Relaxed structures from a DFT study of VCl2 (C2/m)

They can include metastable forms and reference structures, such as a clean host or a free molecule. Learned potentials proposed many of the starting structures, and made any amorphous part.

A crystal (VCl2, net moment 6 μB), relaxed in rev-vdW-DF2:
{"group": "P-3m1", "cell": {"a": 3.627, "c": 5.672}, "sites": [["Cl", "2d", "1/3", "2/3", 0.7655], ["V", "1a", 0, 0, 0]]}

A crystal (VCl2), relaxed in rev-vdW-DF2:
{"group": "C2/m", "cell": {"a": 5.891, "b": 3.602, "c": 5.87, "beta": 91.99}, "sites": [["Cl", "4i", 0.1663, 0.5, 0.2397], ["V", "2a", 0, 0, 0]]}
